Relaxed structures: Pm-3m BaZrO3(100) on P42/mmc PtS(001)

5 cells of BaZrO3(100) on 8 of PtS(001), with [02-1] along [110]; the film is strained by +4.8% and +4.8% in the plane and −2.0% along its normal. The learned potential PET-MAD placed the film on the substrate, for up to three pairs of terminations. DFT then relaxed up to 6 Å on each side of the interface, with the rest of the substrate held and the rest of the film rigid, and the same atoms of each slab alone.

The interface (25 Ba, 75 O, 64 Pt, 64 S and 25 Zr atoms), relaxed in r2SCAN+rVV10:
253
Lattice="6.9529 6.9529 0 -6.9529 6.9529 0 0 0 57.6" pbc="T T F"
S -0.028 1.743 6.515
S -3.505 8.698 6.514
S -0.028 8.695 6.515
S 3.448 8.698 6.514
Pt -1.771 3.042 7.823
Pt 1.706 3.043 7.823
Pt -5.247 7.397 7.822
Pt -1.77 7.396 7.823
Pt 1.706 7.397 7.822
Pt 5.183 7.396 7.823
Pt -1.771 9.995 7.823
Pt 1.706 9.996 7.823
S -3.51 3.525 9.2
S -0.033 3.524 9.199
S 3.443 3.525 9.2
S -3.509 6.906 9.197
S -0.033 6.905 9.198
S 3.443 6.906 9.197
S -0.033 10.476 9.199
S -0.033 13.858 9.198
Pt -0.017 1.737 10.733
Pt -3.493 5.215 10.742
Pt -0.017 5.213 10.741
Pt 3.46 5.215 10.742
Pt -3.494 8.69 10.733
Pt -0.017 8.69 10.733
Pt 3.459 8.69 10.733
Pt -0.017 12.166 10.741
S 0 0 12.264
S -3.476 3.476 12.264
S 0 3.476 12.264
S 3.476 3.476 12.264
S -3.476 6.953 12.264
S 0 6.953 12.264
S 3.476 6.953 12.264
S 0 10.429 12.264
Pt -1.738 3.476 13.794
Pt 1.738 3.476 13.794
Pt -5.215 6.953 13.794
Pt -1.738 6.953 13.794
Pt 1.738 6.953 13.794
Pt 5.215 6.953 13.794
Pt -1.738 10.429 13.794
Pt 1.738 10.429 13.794
S 0 0 15.325
S -3.476 3.476 15.325
S 0 3.476 15.325
S 3.476 3.476 15.325
S -3.476 6.953 15.325
S 0 6.953 15.325
S 3.476 6.953 15.325
S 0 10.429 15.325
Pt 0 1.738 16.855
Pt -3.476 5.215 16.855
Pt 0 5.215 16.855
Pt 3.476 5.215 16.855
Pt -3.476 8.691 16.855
Pt 0 8.691 16.855
Pt 3.476 8.691 16.855
Pt 0 12.168 16.855
S 0 0 18.385
S -3.476 3.476 18.385
S 0 3.476 18.385
S 3.476 3.476 18.385
S -3.476 6.953 18.385
S 0 6.953 18.385
S 3.476 6.953 18.385
S 0 10.429 18.385
Pt -1.738 3.476 19.916
Pt 1.738 3.476 19.916
Pt -5.215 6.953 19.916
Pt -1.738 6.953 19.916
Pt 1.738 6.953 19.916
Pt 5.215 6.953 19.916
Pt -1.738 10.429 19.916
Pt 1.738 10.429 19.916
S 0 0 21.446
S -3.476 3.476 21.446
S 0 3.476 21.446
S 3.476 3.476 21.446
S -3.476 6.953 21.446
S 0 6.953 21.446
S 3.476 6.953 21.446
S 0 10.429 21.446
Pt 0 1.738 22.976
Pt -3.476 5.215 22.976
Pt 0 5.215 22.976
Pt 3.476 5.215 22.976
Pt -3.476 8.691 22.976
Pt 0 8.691 22.976
Pt 3.476 8.691 22.976
Pt 0 12.168 22.976
S 0 0 24.507
S -3.476 3.476 24.507
S 0 3.476 24.507
S 3.476 3.476 24.507
S -3.476 6.953 24.507
S 0 6.953 24.507
S 3.476 6.953 24.507
S 0 10.429 24.507
Pt 1.739 3.475 26.049
Pt -1.738 6.95 26.046
Pt 1.74 6.911 26.038
Pt -5.215 6.995 26.038
Pt 1.738 10.429 26.034
Pt -1.739 3.468 26.053
Pt 5.214 6.952 26.054
Pt -1.737 10.435 26.054
S 0.043 3.483 27.586
S 3.434 3.46 27.588
S -3.525 6.946 27.561
S 3.427 6.903 27.576
S -6.904 6.997 27.574
S 0.05 6.951 27.563
S 3.42 10.393 27.567
S 0.058 10.46 27.57
Pt -3.074 5.181 28.921
Pt -0.42 5.232 28.938
Pt 3.852 8.643 28.942
Pt -3.054 8.659 28.932
Pt -0.401 8.717 28.926
Pt -0.381 12.213 28.944
Pt -0.464 1.752 28.957
Pt 3.935 5.191 28.956
S -1.721 6.945 30.126
S -1.918 3.436 30.212
S 5.213 6.957 30.247
S -1.549 10.471 30.216
O 1.693 3.571 32.717
O 3.038 7.722 32.712
Zr 3.653 10.001 32.746
O 1.705 10.539 32.725
O 0.306 13.293 32.748
Zr 0.973 1.656 32.769
O -0.987 2.178 32.798
O -2.566 4.932 32.844
O 4.54 5.011 32.797
Zr 2.291 5.816 32.757
O 0.342 6.354 32.766
Zr -1.868 7.222 32.821
O -3.828 7.781 32.79
Zr -0.432 11.413 32.76
O -1.132 9.084 32.903
Ba -0.474 4.389 34.604
Ba -4.618 5.798 34.638
Ba 5.098 7.201 34.578
Ba 0.941 8.574 34.623
Ba -3.226 10.006 34.615
O 1.057 1.494 34.702
O 2.392 5.66 34.692
O 3.756 9.769 34.691
O -0.338 11.23 34.703
O -1.759 6.933 34.756
Zr 0.941 1.62 36.783
O -1.068 2.22 36.764
O 1.671 3.593 36.783
O -2.516 4.96 36.792
O 4.494 4.995 36.767
Zr 2.324 5.792 36.784
O 0.327 6.396 36.799
Zr -1.843 7.189 36.788
O -3.854 7.78 36.787
O 3.061 7.753 36.789
O -1.117 9.155 36.763
Zr 3.719 9.957 36.778
O 1.706 10.557 36.782
Zr -0.449 11.359 36.778
O 0.284 13.331 36.781
O 0.983 1.534 38.812
Ba -0.408 4.315 38.812
Ba -4.58 5.705 38.812
O 2.373 5.705 38.812
O -1.799 7.096 38.812
Ba 5.154 7.096 38.812
Ba 0.983 8.486 38.812
Ba -3.189 9.877 38.812
O 3.764 9.877 38.812
O -0.408 11.268 38.812
Zr 0.983 1.534 40.868
O -1.103 2.229 40.868
O 1.678 3.619 40.868
O -2.494 5.01 40.868
O 4.459 5.01 40.868
Zr 2.373 5.705 40.868
O 0.287 6.401 40.868
Zr -1.799 7.096 40.868
O -3.884 7.791 40.868
O 3.069 7.791 40.868
O -1.103 9.182 40.868
Zr 3.764 9.877 40.868
O 1.678 10.572 40.868
Zr -0.408 11.268 40.868
O 0.287 13.354 40.868
O 0.983 1.534 42.924
Ba -0.408 4.315 42.924
Ba -4.58 5.705 42.924
O 2.373 5.705 42.924
O -1.799 7.096 42.924
Ba 5.154 7.096 42.924
Ba 0.983 8.486 42.924
Ba -3.189 9.877 42.924
O 3.764 9.877 42.924
O -0.408 11.268 42.924
Zr 0.983 1.534 44.979
O -1.103 2.229 44.979
O 1.678 3.619 44.979
O -2.494 5.01 44.979
O 4.459 5.01 44.979
Zr 2.373 5.705 44.979
O 0.287 6.401 44.979
Zr -1.799 7.096 44.979
O -3.884 7.791 44.979
O 3.069 7.791 44.979
O -1.103 9.182 44.979
Zr 3.764 9.877 44.979
O 1.678 10.572 44.979
Zr -0.408 11.268 44.979
O 0.287 13.354 44.979
O 0.915 1.459 47.022
Ba -0.341 4.393 46.986
O 2.306 5.63 47.022
Ba -4.513 5.783 46.986
O -1.866 7.021 47.022
Ba 5.221 7.174 46.986
Ba 1.049 8.564 46.986
O 3.696 9.802 47.022
Ba -3.122 9.955 46.986
O -0.476 11.193 47.022
Zr 1.078 1.628 49.121
O -1.115 2.257 49.091
O 1.667 3.597 49.076
O -2.504 4.987 49.076
O 4.447 5.039 49.091
Zr 2.468 5.799 49.121
O 0.276 6.429 49.091
Zr -1.703 7.19 49.121
O -3.896 7.82 49.091
O 3.058 7.769 49.076
O -1.114 9.159 49.076
Zr 3.859 9.971 49.121
O 1.666 10.601 49.091
Zr -0.313 11.362 49.121
O 0.277 13.331 49.076
Ba -0.221 4.531 50.913
Ba -4.392 5.921 50.913
Ba 5.342 7.312 50.913
Ba 1.17 8.703 50.913
Ba -3.002 10.093 50.913
O 0.835 1.351 51.094
O 2.226 5.523 51.094
O -1.946 6.914 51.094
O 3.616 9.695 51.094
O -0.555 11.085 51.094

The strained slab of Pm-3m BaZrO3(100) alone (25 Ba, 75 O and 25 Zr atoms), relaxed in r2SCAN+rVV10:
125
Lattice="6.9529 6.9529 0 -6.9529 6.9529 0 0 0 32" pbc="T T F"
Zr 0.937 1.633 6.85
O -1.019 2.175 6.841
O 1.678 3.524 6.841
O -2.494 4.914 6.841
O 4.544 4.956 6.841
Zr 2.328 5.805 6.85
O 0.372 6.346 6.841
Zr -1.844 7.196 6.85
O -3.799 7.737 6.841
O 3.069 7.696 6.84
O -1.103 9.086 6.841
Zr 3.718 9.976 6.85
O 1.762 10.518 6.841
Zr -0.453 11.367 6.85
O 0.288 13.258 6.84
Ba -0.442 4.388 8.669
Ba -4.614 5.779 8.669
Ba 5.12 7.168 8.669
Ba 0.948 8.559 8.67
Ba -3.224 9.95 8.67
O 1.031 1.45 8.777
O 2.422 5.623 8.777
O -1.749 7.013 8.777
O 3.811 9.794 8.777
O -0.359 11.185 8.777
O 4.505 4.982 10.85
O -3.838 7.763 10.85
Zr 0.949 1.603 10.856
O -1.057 2.201 10.85
O 1.68 3.572 10.85
O -2.491 4.963 10.85
Zr 2.34 5.775 10.856
O 0.334 6.373 10.85
Zr -1.832 7.166 10.856
O 3.071 7.744 10.851
O -1.1 9.134 10.85
Zr 3.73 9.947 10.856
O 1.724 10.544 10.851
Zr -0.441 11.337 10.856
O 0.29 13.306 10.851
O 0.995 1.52 12.885
Ba -0.395 4.301 12.885
Ba -4.567 5.691 12.885
O 2.386 5.691 12.885
O -1.786 7.082 12.885
Ba 5.167 7.082 12.885
Ba 0.995 8.473 12.885
Ba -3.177 9.863 12.885
O 3.776 9.863 12.885
O -0.395 11.254 12.885
Zr 0.995 1.52 14.94
O -1.091 2.215 14.94
O 1.69 3.606 14.94
O -2.481 4.996 14.94
O 4.472 4.996 14.94
Zr 2.386 5.691 14.94
O 0.3 6.387 14.94
Zr -1.786 7.082 14.94
O -3.872 7.777 14.94
O 3.081 7.777 14.94
O -1.091 9.168 14.94
Zr 3.776 9.863 14.94
O 1.691 10.558 14.94
Zr -0.395 11.254 14.94
O 0.3 13.34 14.94
O 0.995 1.52 16.996
Ba -0.395 4.301 16.996
Ba -4.567 5.691 16.996
O 2.386 5.691 16.996
O -1.786 7.082 16.996
Ba 5.167 7.082 16.996
Ba 0.995 8.473 16.996
Ba -3.177 9.863 16.996
O 3.776 9.863 16.996
O -0.395 11.254 16.996
Zr 0.995 1.52 19.052
O -1.091 2.215 19.052
O 1.69 3.606 19.052
O -2.481 4.996 19.052
O 4.472 4.996 19.052
Zr 2.386 5.691 19.052
O 0.3 6.387 19.052
Zr -1.786 7.082 19.052
O -3.872 7.777 19.052
O 3.081 7.777 19.052
O -1.091 9.168 19.052
Zr 3.776 9.863 19.052
O 1.691 10.558 19.052
Zr -0.395 11.254 19.052
O 0.3 13.34 19.052
O 0.928 1.445 21.094
Ba -0.329 4.379 21.058
O 2.318 5.617 21.094
Ba -4.5 5.769 21.058
O -1.854 7.007 21.094
Ba 5.234 7.16 21.058
Ba 1.062 8.55 21.058
O 3.709 9.788 21.094
Ba -3.11 9.941 21.058
O -0.463 11.179 21.094
O 1.68 3.583 23.148
O -2.492 4.974 23.148
O 3.071 7.755 23.148
O -1.101 9.145 23.148
O 0.29 13.317 23.148
Zr 1.09 1.614 23.194
O -1.103 2.244 23.163
O 4.46 5.025 23.163
Zr 2.481 5.785 23.194
O 0.288 6.415 23.163
Zr -1.691 7.176 23.194
O -3.884 7.806 23.163
Zr 3.872 9.957 23.194
O 1.679 10.587 23.163
Zr -0.3 11.348 23.194
Ba -0.208 4.517 24.985
Ba -4.38 5.907 24.985
Ba 5.354 7.298 24.985
Ba 1.182 8.689 24.985
Ba -2.989 10.079 24.985
O 0.848 1.337 25.166
O 2.238 5.509 25.166
O -1.934 6.9 25.166
O 3.629 9.681 25.166
O -0.543 11.072 25.166

The interface (25 Ba, 75 O, 64 Pt, 64 S and 25 Zr atoms), relaxed in r2SCAN+rVV10:
253
Lattice="6.9529 6.9529 0 -6.9529 6.9529 0 0 0 57.6" pbc="T T F"
S -0.028 1.743 6.564
S -3.505 8.698 6.563
S -0.028 8.695 6.564
S 3.448 8.698 6.563
Pt -1.771 3.042 7.872
Pt 1.706 3.043 7.873
Pt -5.247 7.397 7.872
Pt -1.77 7.396 7.873
Pt 1.706 7.397 7.872
Pt 5.183 7.396 7.873
Pt -1.771 9.995 7.872
Pt 1.706 9.996 7.873
S -3.51 3.525 9.25
S -0.033 3.524 9.249
S 3.443 3.525 9.25
S -3.509 6.906 9.247
S -0.033 6.905 9.248
S 3.443 6.906 9.247
S -0.033 10.476 9.249
S -0.033 13.858 9.248
Pt -0.017 1.737 10.783
Pt -3.493 5.215 10.792
Pt -0.017 5.213 10.791
Pt 3.46 5.215 10.792
Pt -3.494 8.69 10.783
Pt -0.017 8.69 10.783
Pt 3.459 8.69 10.783
Pt -0.017 12.166 10.791
S 0 0 12.314
S -3.476 3.476 12.314
S 0 3.476 12.314
S 3.476 3.476 12.314
S -3.476 6.953 12.314
S 0 6.953 12.314
S 3.476 6.953 12.314
S 0 10.429 12.314
Pt -1.738 3.476 13.844
Pt 1.738 3.476 13.844
Pt -5.215 6.953 13.844
Pt -1.738 6.953 13.844
Pt 1.738 6.953 13.844
Pt 5.215 6.953 13.844
Pt -1.738 10.429 13.844
Pt 1.738 10.429 13.844
S 0 0 15.375
S -3.476 3.476 15.375
S 0 3.476 15.375
S 3.476 3.476 15.375
S -3.476 6.953 15.375
S 0 6.953 15.375
S 3.476 6.953 15.375
S 0 10.429 15.375
Pt 0 1.738 16.905
Pt -3.476 5.215 16.905
Pt 0 5.215 16.905
Pt 3.476 5.215 16.905
Pt -3.476 8.691 16.905
Pt 0 8.691 16.905
Pt 3.476 8.691 16.905
Pt 0 12.168 16.905
S 0 0 18.435
S -3.476 3.476 18.435
S 0 3.476 18.435
S 3.476 3.476 18.435
S -3.476 6.953 18.435
S 0 6.953 18.435
S 3.476 6.953 18.435
S 0 10.429 18.435
Pt -1.738 3.476 19.965
Pt 1.738 3.476 19.965
Pt -5.215 6.953 19.965
Pt -1.738 6.953 19.965
Pt 1.738 6.953 19.965
Pt 5.215 6.953 19.965
Pt -1.738 10.429 19.965
Pt 1.738 10.429 19.965
S 0 0 21.496
S -3.476 3.476 21.496
S 0 3.476 21.496
S 3.476 3.476 21.496
S -3.476 6.953 21.496
S 0 6.953 21.496
S 3.476 6.953 21.496
S 0 10.429 21.496
Pt 0 1.738 23.026
Pt -3.476 5.215 23.026
Pt 0 5.215 23.026
Pt 3.476 5.215 23.026
Pt -3.476 8.691 23.026
Pt 0 8.691 23.026
Pt 3.476 8.691 23.026
Pt 0 12.168 23.026
S 0 0 24.556
S -3.476 3.476 24.556
S 0 3.476 24.556
S 3.476 3.476 24.556
S -3.476 6.953 24.556
S 0 6.953 24.556
S 3.476 6.953 24.556
S 0 10.429 24.556
Pt -1.737 3.491 26.09
Pt 1.737 3.482 26.103
Pt -1.738 6.933 26.091
Pt 1.739 6.936 26.103
Pt -5.215 6.954 26.103
Pt 5.214 6.951 26.087
Pt -1.739 10.417 26.089
Pt 1.739 10.419 26.1
S -3.424 3.484 27.62
S -0.049 3.474 27.63
S -3.428 6.948 27.623
S -0.044 6.919 27.623
S 3.53 6.949 27.627
S 6.895 6.949 27.62
S -3.432 10.428 27.622
S -0.05 10.404 27.616
Pt 0.393 1.731 28.999
Pt -3.906 5.221 28.983
Pt 0.423 5.2 29.007
Pt 3.068 5.207 29.004
Pt -3.921 8.694 28.976
Pt 0.434 8.661 28.968
Pt 3.079 8.693 28.996
Pt 0.409 12.141 28.97
S 1.67 10.397 30.236
S 1.69 3.475 30.272
S -5.208 6.955 30.26
S 1.898 6.96 30.277
O -0.276 1.017 32.708
O 1.092 5.205 32.712
O -2.599 6.697 32.746
O 3.077 9.531 32.72
O -1.532 10.742 32.711
Ba -1.259 3.535 32.809
Ba 4.465 6.385 32.829
Ba -0.004 7.668 32.89
Ba -3.813 9.138 32.902
Ba 1.613 11.958 33.003
O -4.825 7.205 34.637
O 2.177 7.199 34.635
Zr 0.132 0.901 34.674
O 0.765 3.009 34.712
O 3.49 4.423 34.694
Zr 1.503 5.022 34.666
Zr -2.637 6.402 34.734
Zr 2.912 9.159 34.676
O 0.763 9.962 34.651
Zr -1.231 10.609 34.68
O -0.572 12.745 34.7
O -3.388 4.466 34.788
O -1.97 8.623 34.793
O 4.909 8.565 34.839
O -0.653 5.831 34.857
O 0.048 0.956 36.772
Ba -1.285 3.643 36.803
O 1.432 5.166 36.768
Ba 4.29 6.439 36.804
O -2.818 6.627 36.796
Ba 0.109 7.835 36.822
Ba -4.044 9.245 36.821
O 2.78 9.343 36.772
O -1.371 10.764 36.775
Ba 1.5 12.032 36.848
Zr 0.064 0.947 38.816
O 0.76 3.033 38.816
O -3.412 4.423 38.816
O 3.541 4.423 38.816
Zr 1.455 5.119 38.816
O -0.631 5.814 38.816
Zr -2.717 6.509 38.816
O -4.802 7.205 38.816
O 2.15 7.205 38.816
O -2.021 8.595 38.816
O 4.932 8.595 38.816
Zr 2.846 9.29 38.816
O 0.76 9.986 38.816
Zr -1.326 10.681 38.816
O -0.631 12.767 38.816
O 0.064 0.947 40.872
Ba -1.326 3.728 40.872
O 1.455 5.119 40.872
O -2.717 6.509 40.872
Ba 4.236 6.509 40.872
Ba 0.065 7.9 40.872
Ba -4.107 9.29 40.872
O 2.846 9.29 40.872
O -1.326 10.681 40.872
Ba 1.455 12.072 40.872
Zr 0.064 0.947 42.928
O 0.76 3.033 42.928
O -3.412 4.423 42.928
O 3.541 4.423 42.928
Zr 1.455 5.119 42.928
O -0.631 5.814 42.928
Zr -2.717 6.509 42.928
O -4.802 7.205 42.928
O 2.15 7.205 42.928
O -2.021 8.595 42.928
O 4.932 8.595 42.928
Zr 2.846 9.29 42.928
O 0.76 9.986 42.928
Zr -1.326 10.681 42.928
O -0.631 12.767 42.928
O 0.064 0.947 44.983
Ba -1.326 3.728 44.983
O 1.455 5.119 44.983
O -2.717 6.509 44.983
Ba 4.236 6.509 44.983
Ba 0.065 7.9 44.983
Ba -4.107 9.29 44.983
O 2.846 9.29 44.983
O -1.326 10.681 44.983
Ba 1.455 12.072 44.983
Zr -0.015 0.95 47.011
O 0.77 3.043 47.015
O -3.402 4.434 47.015
O 3.581 4.405 47.018
Zr 1.376 5.122 47.011
O -0.591 5.795 47.018
Zr -2.796 6.513 47.011
O -4.763 7.186 47.018
O 2.16 7.215 47.015
O -2.011 8.606 47.015
O 4.971 8.576 47.018
Zr 2.766 9.294 47.011
O 0.8 9.967 47.018
Zr -1.406 10.684 47.011
O -0.621 12.777 47.015
O 0.121 0.906 49.096
O 1.511 5.078 49.096
O -2.66 6.468 49.096
O 2.902 9.25 49.096
O -1.27 10.64 49.096
Ba -1.397 3.795 49.211
Ba 4.165 6.576 49.211
Ba -0.007 7.967 49.211
Ba -4.178 9.357 49.211
Ba 1.384 12.139 49.211
Zr -0.008 1.069 51.025
O 0.741 2.963 51.037
O -3.43 4.353 51.037
O 3.611 4.39 51.029
Zr 1.382 5.241 51.025
O -0.561 5.781 51.029
Zr -2.789 6.631 51.025
O 2.132 7.135 51.037
O -4.732 7.171 51.029
O -2.04 8.525 51.037
O 5.002 8.562 51.029
Zr 2.773 9.412 51.025
O 0.83 9.953 51.029
Zr -1.399 10.803 51.025
O -0.649 12.697 51.037

The strained slab of Pm-3m BaZrO3(100) alone (25 Ba, 75 O and 25 Zr atoms), relaxed in r2SCAN+rVV10:
125
Lattice="6.9529 6.9529 0 -6.9529 6.9529 0 0 0 32" pbc="T T F"
O 1.644 5.001 6.84
O -2.526 6.426 6.84
O 3.162 9.229 6.847
O -1.442 10.463 6.847
O -0.064 0.685 6.852
Ba -1.533 3.881 7.039
Ba 4.18 6.748 7.03
Ba -0.229 8.019 7.032
Ba -4.117 9.601 7.019
Ba 1.275 12.286 7.055
O 0.756 10.008 8.748
Zr 0 1.083 8.813
O 0.72 3.037 8.803
O -3.48 4.45 8.839
Zr 1.386 5.244 8.797
Zr -2.824 6.602 8.816
O -4.816 7.22 8.786
O 2.109 7.241 8.824
Zr 2.746 9.383 8.795
Zr -1.403 10.784 8.833
O 3.549 4.431 8.923
O -0.609 5.831 8.857
O -2.073 8.568 8.904
O 4.953 8.612 8.945
O -0.665 12.72 8.881
O 0.116 0.866 10.906
O 1.479 5.068 10.905
O -2.696 6.436 10.907
O 2.849 9.272 10.899
O -1.27 10.577 10.914
Ba -1.395 3.811 10.953
Ba 4.185 6.603 10.951
Ba -0.012 7.959 10.964
Ba -4.16 9.386 10.96
Ba 1.393 12.139 10.975
Zr 0.048 0.955 12.948
O 0.744 3.041 12.948
O -3.428 4.431 12.948
O 3.525 4.431 12.948
Zr 1.439 5.126 12.948
O -0.647 5.822 12.948
Zr -2.733 6.517 12.948
O -4.818 7.212 12.948
O 2.134 7.212 12.948
O -2.037 8.603 12.948
O 4.916 8.603 12.948
Zr 2.83 9.298 12.948
O 0.744 9.993 12.948
Zr -1.342 10.689 12.948
O -0.647 12.775 12.948
O 0.048 0.955 15.004
Ba -1.342 3.736 15.004
O 1.439 5.126 15.004
O -2.733 6.517 15.004
Ba 4.22 6.517 15.004
Ba 0.048 7.908 15.004
Ba -4.123 9.298 15.004
O 2.83 9.298 15.004
O -1.342 10.689 15.004
Ba 1.439 12.079 15.004
Zr 0.048 0.955 17.06
O 0.744 3.041 17.06
O -3.428 4.431 17.06
O 3.525 4.431 17.06
Zr 1.439 5.126 17.06
O -0.647 5.822 17.06
Zr -2.733 6.517 17.06
O -4.818 7.212 17.06
O 2.134 7.212 17.06
O -2.037 8.603 17.06
O 4.916 8.603 17.06
Zr 2.83 9.298 17.06
O 0.744 9.993 17.06
Zr -1.342 10.689 17.06
O -0.647 12.775 17.06
O 0.048 0.955 19.115
Ba -1.342 3.736 19.115
O 1.439 5.126 19.115
O -2.733 6.517 19.115
Ba 4.22 6.517 19.115
Ba 0.048 7.908 19.115
Ba -4.123 9.298 19.115
O 2.83 9.298 19.115
O -1.342 10.689 19.115
Ba 1.439 12.079 19.115
Zr -0.031 0.958 21.143
O 0.754 3.051 21.147
O -3.418 4.442 21.147
Zr 1.36 5.13 21.143
Zr -2.812 6.52 21.143
O 2.144 7.223 21.147
O -2.027 8.614 21.147
Zr 2.75 9.302 21.143
Zr -1.422 10.692 21.143
O -0.637 12.785 21.147
O 3.565 4.412 21.15
O -0.607 5.803 21.15
O -4.779 7.193 21.15
O 4.955 8.584 21.15
O 0.784 9.975 21.15
O 0.105 0.914 23.228
O 1.495 5.086 23.228
O -2.676 6.476 23.228
O 2.886 9.257 23.228
O -1.286 10.648 23.228
Ba -1.413 3.803 23.343
Ba 4.149 6.584 23.343
Ba -0.023 7.974 23.343
Ba -4.194 9.365 23.343
Ba 1.368 12.146 23.343
Zr -0.024 1.077 25.157
O 0.725 2.97 25.169
O -3.446 4.361 25.169
O 3.595 4.398 25.16
Zr 1.366 5.248 25.157
O -0.577 5.789 25.16
Zr -2.805 6.639 25.157
O 2.116 7.142 25.169
O -4.748 7.179 25.16
O -2.056 8.533 25.169
O 4.986 8.57 25.16
Zr 2.757 9.42 25.157
O 0.814 9.96 25.16
Zr -1.415 10.811 25.157
O -0.665 12.705 25.169
